Relaxed surfaces of CuZr2N2S2 (R3m)

Miller indices refer to the conventional cell with roughly a = 3.6 Å, c = 27.8 Å. A slab's termination, or an adsorbate's site, needn't be the most stable one. Unless it was free, the lattice is the bulk crystal's, which may come from another functional.

A (0001) slab (4 Cu, 8 N, 8 S and 8 Zr atoms), relaxed in r2SCAN with the first 16 atoms held:
28
Lattice="3.6137 0 0 0 6.2591 0 0 0 34.2622" pbc="T T F"
Zr 1.807 1.043 12.258
Zr 0 4.173 12.258
S 0 0 13.99
S 1.807 3.13 13.99
Cu 0 0 16.193
Cu 1.807 3.13 16.193
S 0 2.086 17.131
S 1.807 5.216 17.131
Zr 1.807 1.043 19.228
Zr 0 4.173 19.228
N 0 0 19.6
N 1.807 3.13 19.6
N 1.807 1.043 21.339
N 0 4.173 21.339
Zr 0 0 21.889
Zr 1.807 3.13 21.889
S 0 0.204 7.787
Zr 1.807 5.307 9.494
Zr 0 2.036 9.652
N 0 4.1 9.737
N 1.807 1.112 10.056
N 1.807 5.197 11.648
N 0 2.101 11.776
S 1.807 5.22 23.648
S 0 2.112 23.706
Cu 1.807 0.8 24.85
Cu 0 2.466 25.902
S 1.807 1.784 26.842

A (0001) slab (2 Cu, 4 N, 4 S and 4 Zr atoms), relaxed in r2SCAN with the first 6 atoms held:
14
Lattice="3.6137 0 0 -1.8068 3.1296 0 0 0 32.0589" pbc="T T F"
N 1.807 1.043 12.645
Zr 0 0 13.196
S 0 2.086 14.928
Cu 0 2.086 17.131
S 1.807 1.043 18.069
Zr 0 0 20.166
Cu 0 0 7.925
S 0 2.086 8.303
Zr 1.807 1.043 10.56
N 0 0 10.88
N 0 2.086 20.53
N 0 0 22.268
Zr 0 2.086 22.832
S 1.807 1.043 24.572

A (10-17) slab (10 Cu, 20 N, 20 S and 20 Zr atoms), relaxed in r2SCAN with the first 28 atoms held:
70
Lattice="7.2274 0 0 -1.8068 12.0864 0 0 0 27.469" pbc="T T F"
Zr 0 9.303 11.881
Zr 3.614 9.303 11.881
Cu 0 5.625 12.052
Cu 3.614 5.625 12.052
S 1.807 7.002 12.317
S 5.421 7.002 12.317
N 1.807 10.23 12.488
N 5.421 10.23 12.488
N 0 0.79 13.1
N 3.614 0.79 13.1
S 0 3.869 13.383
S 3.614 3.869 13.383
Zr 1.807 1.859 13.598
Zr 5.421 1.859 13.598
Zr 1.807 11.194 14.375
Zr 5.421 11.194 14.375
Cu 1.807 7.515 14.546
Cu 5.421 7.515 14.546
S 0 8.893 14.811
S 3.614 8.893 14.811
N 1.807 0.035 14.981
N 5.421 0.035 14.981
N 1.807 2.68 15.593
N 5.421 2.68 15.593
S 1.807 5.76 15.877
S 5.421 5.76 15.877
Zr 0 3.749 16.092
Zr 3.614 3.749 16.092
S 1.81 10.211 6.931
N 1.803 8.838 7.993
N 5.434 8.788 8.147
S 5.412 11.869 8.294
Zr -0.129 9.941 8.632
Zr 3.742 9.902 8.639
S -0.249 5.276 8.836
N 2.636 5.221 9.158
Zr 1.805 7.362 9.416
Zr 5.484 7.341 9.548
Cu 1.318 3.92 9.772
Cu 5.898 3.748 9.926
S 4.006 5.1 9.962
N 3.581 8.229 10.05
N 0.037 8.276 10.065
N 3.542 10.933 10.513
N 0.066 10.958 10.518
S 5.392 1.859 10.817
S 1.795 1.985 10.784
Zr 5.42 12.011 11.023
Zr 1.799 12.03 11.185
Zr 1.806 1.007 16.824
Zr 5.421 0.965 16.863
Cu -0.019 9.209 17.174
Cu 3.627 9.346 17.275
S 1.762 10.727 17.361
S 5.468 10.742 17.36
N -0.022 1.937 17.46
N 3.636 1.935 17.459
N 0.218 4.586 18.173
N 3.395 4.582 18.171
Zr 1.811 5.991 18.208
Zr 5.418 5.67 18.492
S -0.085 7.635 18.792
S 3.7 7.642 18.778
Cu 0.201 0.015 19.103
Cu 3.414 0.011 19.098
Zr -0.151 2.914 19.293
Zr 3.765 2.909 19.292
N 5.419 3.99 19.792
S 5.42 0.785 19.853
S 1.807 1.359 20.206

A (10-14) slab (8 Cu, 16 N, 16 S and 16 Zr atoms), relaxed in r2SCAN with the first 20 atoms held:
56
Lattice="7.2274 0 0 0 10.4962 0 0 0 26.4865" pbc="T T F"
Zr 1.807 4.571 11.211
Zr 5.421 4.571 11.211
S 1.807 9.432 11.379
S 5.421 9.432 11.379
N 0 5.327 12.02
N 3.614 5.327 12.02
N 0 7.752 13.243
N 3.614 7.752 13.243
Cu 0 2.201 13.374
Cu 3.614 2.201 13.374
S 1.807 3.477 13.959
S 5.421 3.477 13.959
Zr 1.807 8.672 13.982
Zr 5.421 8.672 13.982
Zr 0 5.815 14.082
Zr 3.614 5.815 14.082
S 0 0.18 14.25
S 3.614 0.18 14.25
N 1.807 6.572 14.892
N 5.421 6.572 14.892
N 0 5.134 7.617
S 3.614 7.683 7.614
S 1.835 1.061 7.88
S 5.392 1.061 7.88
Cu 3.614 10.019 7.948
Zr 1.669 6.166 8.359
Zr 5.559 6.166 8.359
S 0 8.127 8.353
Cu 0 10.358 8.416
Zr 0 3.296 8.469
Zr 3.614 2.799 8.842
N 2 4.107 9.056
N 5.227 4.107 9.056
Cu 1.758 0.842 10.205
Cu 5.47 0.842 10.205
N 1.81 6.525 10.354
N 5.418 6.525 10.354
S 0 2.403 10.951
S 3.614 2.108 11.126
Zr 0 7.469 11.155
Zr 3.614 7.456 11.19
N 1.762 9.006 16.076
N 5.465 9.006 16.076
Cu 1.874 3.511 16.277
Cu 5.353 3.511 16.277
Zr 3.614 9.709 16.746
S 0 4.765 16.757
S 3.614 4.889 16.837
Zr 0 9.717 16.846
Zr 1.804 7.053 16.962
Zr 5.424 7.053 16.962
S 2.101 1.609 17.387
S 5.126 1.609 17.387
N 0 7.898 17.738
N 3.614 7.861 17.66
N 3.614 1.061 17.918

A (10-11) slab (4 Cu, 8 N, 8 S and 8 Zr atoms), relaxed in r2SCAN with the first 11 atoms held:
28
Lattice="3.6137 0 0 -1.8068 9.6874 0 0 0 26.7465" pbc="T T F"
N 1.807 6.04 11.195
Zr 1.807 3.942 11.423
Zr 0 6.7 12.173
N 0 4.424 12.42
Cu 0 1.037 12.787
S 1.807 8.534 13.024
S 1.807 2.082 13.723
N 0 6.377 14.307
Zr 0 4.279 14.534
Zr 1.807 7.037 15.285
N 1.807 4.761 15.531
S 1.807 1.861 7.41
N 0 5.591 8.083
Zr 0 3.576 8.372
Zr 1.807 6.213 9.036
Cu 1.807 0.708 9.347
N 1.807 4.065 9.394
S 0 8.195 9.767
S 0 1.612 10.548
Cu 1.807 1.596 15.922
S 0 9.035 16.262
S 0 2.454 17.015
N 1.807 6.776 17.336
Cu 0 0.223 17.65
Zr 1.807 4.707 17.7
Zr 0 7.287 18.39
N 0 5.232 18.625
S 1.807 8.82 19.584

A (0001) slab (6 Cu, 12 N, 12 S and 12 Zr atoms), relaxed in r2SCAN with the first 24 atoms held:
42
Lattice="6.2591 0 0 3.1296 5.4205 0 0 0 34.2622" pbc="T T F"
Zr 4.173 0 12.258
Zr 1.043 1.807 12.258
Zr 4.173 3.614 12.258
S 0 0 13.99
S 3.13 1.807 13.99
S 6.259 3.614 13.99
Cu 0 0 16.193
Cu 3.13 1.807 16.193
Cu 6.259 3.614 16.193
S 2.086 0 17.131
S 5.216 1.807 17.131
S 2.086 3.614 17.131
Zr 4.173 0 19.228
Zr 1.043 1.807 19.228
Zr 4.173 3.614 19.228
N 0 0 19.6
N 3.13 1.807 19.6
N 6.259 3.614 19.6
N 4.173 0 21.339
N 1.043 1.807 21.339
N 4.173 3.614 21.339
Zr 0 0 21.889
Zr 3.13 1.807 21.889
Zr 6.259 3.614 21.889
S 0 0.001 7.814
Zr 1.964 0 9.613
Zr 5.277 1.701 9.613
Zr 2.148 3.72 9.613
N 4.005 0 9.849
N 4.256 3.469 9.849
N 1.127 1.952 9.85
N 1.995 0 11.694
N 5.261 1.728 11.694
N 2.132 3.693 11.694
S 2.084 0.002 23.627
S 5.219 1.806 23.627
S 2.087 3.614 23.63
Cu 4.442 1.829 25.684
Cu 2.481 4.298 25.681
Cu 5.622 4.762 25.684
S 4.186 0.019 26.874
S 4.182 3.635 26.874
